Relaxed structures: Fm-3m Cu(111) on R-3m ScAlCO(10-11)

12 cells of Cu(111) on 2 of ScAlCO(10-11), with [2-31] along [1-210]; the film is strained by +1.8% and −2.5% in the plane and +0.3% along its normal. The learned potential PET-MAD placed the film on the substrate, for up to three pairs of terminations. DFT then relaxed up to 6 Å on each side of the interface, with the rest of the substrate held and the rest of the film rigid, and the same atoms of each slab alone.

The interface (Al32C32Cu72O32Sc32), relaxed in r2SCAN+rVV10:
200
Lattice="6.5369 0 0 -1.6342 10.0606 0 0 0 48" pbc="T T F"
Sc 3.308 2.546 7.127
O 1.746 7.236 7.601
O 4.786 7.234 7.596
Al 1.696 5.515 7.989
Al 4.864 5.517 7.992
C 4.78 1.399 8.134
C 1.744 1.705 8.122
Sc 3.26 8.502 8.344
Sc -0.014 7.917 8.497
C 3.288 4.583 8.56
C 0.009 4.989 8.686
Al 0.042 1.069 8.81
Al 3.193 0.924 9.192
O 5.023 9.305 9.216
O 1.52 9.19 9.351
Sc 4.918 3.147 9.749
Sc 1.615 3.219 9.723
O 3.327 7.398 10.29
Al 3.302 5.568 10.536
O -0.069 7.387 10.496
Al -0.022 5.569 10.587
C 0 1.947 10.835
C 3.264 1.983 10.913
Sc 1.652 8.354 11.217
Sc 4.912 8.638 11.179
C 4.896 4.895 11.518
C 1.651 4.982 11.5
Al 1.636 1.333 11.878
Al 4.896 1.329 11.879
O 3.238 9.564 12.048
O 0.032 9.576 12.072
Sc 0 3.57 12.602
Sc 3.268 3.57 12.602
O 1.634 7.649 13.165
O 4.903 7.649 13.165
Al 1.634 5.825 13.337
Al 4.903 5.825 13.337
C 1.634 2.202 13.679
C 4.903 2.202 13.679
Sc 0 8.733 14.011
Sc 3.268 8.733 14.011
C 0 5.204 14.344
C 3.268 5.204 14.344
Al 0 1.581 14.685
Al 3.268 1.581 14.685
O 1.634 9.817 14.857
O 4.903 9.817 14.857
Sc 1.634 3.836 15.42
Sc 4.903 3.836 15.42
O 0 7.915 15.984
O 3.269 7.915 15.984
Al 0 6.091 16.155
Al 3.268 6.091 16.155
C 0 2.468 16.497
C 3.268 2.468 16.497
Sc 1.634 8.999 16.829
Sc 4.903 8.999 16.829
C 1.634 5.469 17.162
C 4.903 5.469 17.162
Al 1.634 1.846 17.503
Al 4.903 1.846 17.503
O 1.634 0.022 17.675
O 4.903 0.022 17.675
Sc 0 4.101 18.238
Sc 3.269 4.101 18.238
O 1.634 8.18 18.802
O 4.903 8.18 18.802
Al 1.634 6.356 18.974
Al 4.903 6.356 18.974
C 1.634 2.733 19.315
C 4.903 2.733 19.315
Sc 0 9.264 19.647
Sc 3.268 9.264 19.647
C 0 5.734 19.98
C 3.268 5.734 19.98
Al 0 2.112 20.321
Al 3.268 2.112 20.321
O 0 0.288 20.493
O 3.268 0.288 20.493
Sc 1.634 4.367 21.056
Sc 4.903 4.367 21.056
O 0 8.446 21.62
O 3.268 8.446 21.62
Al 0 6.622 21.792
Al 3.268 6.622 21.792
C 0 2.999 22.133
C 3.268 2.999 22.133
Sc 1.634 9.53 22.465
Sc 4.903 9.53 22.465
C 1.634 6 22.798
C 4.903 6 22.798
Al 1.634 2.377 23.139
Al 4.903 2.377 23.139
O 1.634 0.553 23.311
O 4.903 0.553 23.311
Sc 3.268 4.644 23.849
Sc 0.003 4.633 23.868
O 1.627 8.704 24.41
O 4.909 8.706 24.413
Al 1.636 6.899 24.614
Al 4.907 6.899 24.606
C 1.627 3.268 24.94
C 4.911 3.285 24.94
Sc -0.002 9.816 25.289
Sc 3.265 9.772 25.295
C -0.004 6.245 25.617
C 3.281 6.264 25.638
Al 0.001 2.616 25.939
Al 3.268 2.613 25.886
O -0.016 0.8 26.083
O 3.279 0.807 26.069
Sc 4.889 4.895 26.622
Sc 1.65 4.911 26.652
O 0.028 8.898 27.161
O 3.235 8.911 27.192
Al 0.015 7.135 27.435
Al 3.279 7.153 27.506
C 3.271 3.525 27.66
C -0.005 3.642 27.754
Sc 4.902 9.914 28.122
Sc 1.613 10.023 28.125
O 1.585 1.09 28.447
O 4.932 1.073 28.515
C 1.631 6.456 28.472
Al 4.892 2.84 28.581
Al 1.65 2.853 28.606
C 4.941 6.63 28.613
Cu 3.263 5.094 28.932
Sc -0.03 5.212 29.425
Cu -0.494 7.896 30.26
Cu 1.909 6.988 30.37
Cu 4.929 1.048 30.681
Cu 4.312 6.24 30.698
Cu 3.788 8.682 30.723
Cu 0.786 0.239 30.807
Cu 0.242 2.734 30.828
Cu 1.427 9.394 30.806
Cu 2.621 1.914 30.874
Cu 4.477 3.643 30.853
Cu 2.118 4.333 30.875
Cu 0.38 6.577 32.414
Cu 2.721 5.811 32.671
Cu 2.312 8.215 32.718
Cu -0.032 9.063 32.746
Cu 3.497 0.72 32.8
Cu 5.365 2.407 32.797
Cu 0.73 4.128 32.807
Cu 5.018 4.986 32.768
Cu 4.651 7.463 32.764
Cu 4.185 9.976 32.775
Cu 1.171 1.589 32.852
Cu 3.074 3.287 32.887
Cu 2.055 0.393 34.823
Cu 6.263 1.249 34.839
Cu 5.858 3.776 34.823
Cu 3.564 4.643 34.832
Cu 1.261 5.482 34.769
Cu 5.501 6.301 34.803
Cu 3.174 7.122 34.813
Cu 0.846 7.939 34.762
Cu 5.064 8.804 34.817
Cu 2.736 9.613 34.807
Cu 3.952 2.086 34.852
Cu 1.632 2.947 34.858
Cu 0.625 0.09 36.873
Cu 4.847 0.928 36.873
Cu 2.531 1.767 36.873
Cu 0.216 2.605 36.873
Cu 4.438 3.443 36.873
Cu 2.123 4.282 36.873
Cu -0.192 5.12 36.873
Cu 4.029 5.959 36.873
Cu 1.714 6.797 36.873
Cu -0.601 7.635 36.873
Cu 3.621 8.474 36.873
Cu 1.306 9.312 36.873
Cu 3.427 0.621 38.909
Cu 1.112 1.46 38.909
Cu 5.334 2.298 38.909
Cu 3.018 3.136 38.909
Cu 0.703 3.975 38.909
Cu 4.925 4.813 38.909
Cu 2.61 5.652 38.909
Cu 0.295 6.49 38.909
Cu 4.516 7.328 38.909
Cu 2.201 8.167 38.909
Cu -0.114 9.005 38.909
Cu 4.108 9.843 38.909
Cu 2.005 0.311 40.938
Cu 6.227 1.15 40.938
Cu 3.911 1.988 40.938
Cu 1.596 2.827 40.938
Cu 5.818 3.665 40.938
Cu 3.503 4.503 40.938
Cu 1.188 5.342 40.938
Cu 5.41 6.18 40.938
Cu 3.094 7.019 40.938
Cu 0.779 7.857 40.938
Cu 5.001 8.695 40.938
Cu 2.686 9.534 40.938

The strained slab of Fm-3m Cu(111) alone (Cu72), relaxed in r2SCAN+rVV10:
72
Lattice="6.5369 0 0 -1.6342 10.0606 0 0 0 24" pbc="T T F"
Cu 0.725 0.235 6.893
Cu 4.946 1.073 6.892
Cu 2.631 1.912 6.893
Cu 0.316 2.75 6.892
Cu 4.538 3.589 6.892
Cu 2.223 4.427 6.893
Cu -0.093 5.265 6.892
Cu 4.129 6.104 6.892
Cu 1.814 6.942 6.893
Cu -0.501 7.781 6.892
Cu 3.721 8.619 6.892
Cu 1.405 9.457 6.892
Cu 3.519 0.756 8.923
Cu 1.204 1.595 8.924
Cu 5.425 2.433 8.923
Cu 3.11 3.272 8.924
Cu 0.795 4.11 8.924
Cu 5.017 4.948 8.924
Cu 2.702 5.787 8.924
Cu 0.387 6.625 8.923
Cu 4.609 7.463 8.923
Cu 2.294 8.302 8.924
Cu -0.022 9.14 8.924
Cu 4.2 9.978 8.924
Cu 2.078 0.437 10.971
Cu 6.3 1.276 10.971
Cu 3.985 2.113 10.971
Cu 1.67 2.952 10.971
Cu 5.892 3.79 10.971
Cu 3.577 4.629 10.971
Cu 1.262 5.467 10.971
Cu 5.484 6.306 10.971
Cu 3.168 7.144 10.971
Cu 0.853 7.982 10.971
Cu 5.074 8.821 10.971
Cu 2.759 9.659 10.971
Cu 0.647 0.112 13.02
Cu 4.869 0.951 13.02
Cu 2.554 1.789 13.02
Cu 0.239 2.627 13.02
Cu 4.46 3.466 13.02
Cu 2.145 4.304 13.02
Cu -0.17 5.142 13.02
Cu 4.052 5.981 13.02
Cu 1.737 6.819 13.02
Cu -0.579 7.658 13.02
Cu 3.643 8.496 13.02
Cu 1.328 9.334 13.02
Cu 3.449 0.643 15.055
Cu 1.134 1.482 15.055
Cu 5.356 2.32 15.055
Cu 3.041 3.159 15.055
Cu 0.726 3.997 15.055
Cu 4.947 4.835 15.055
Cu 2.632 5.674 15.055
Cu 0.317 6.512 15.055
Cu 4.539 7.351 15.055
Cu 2.224 8.189 15.055
Cu -0.092 9.027 15.055
Cu 4.13 9.866 15.055
Cu 2.027 0.334 17.085
Cu 6.249 1.172 17.085
Cu 3.934 2.01 17.085
Cu 1.618 2.849 17.085
Cu 5.84 3.687 17.085
Cu 3.525 4.526 17.085
Cu 1.21 5.364 17.085
Cu 5.432 6.202 17.085
Cu 3.117 7.041 17.085
Cu 0.801 7.879 17.085
Cu 5.023 8.717 17.085
Cu 2.708 9.556 17.085
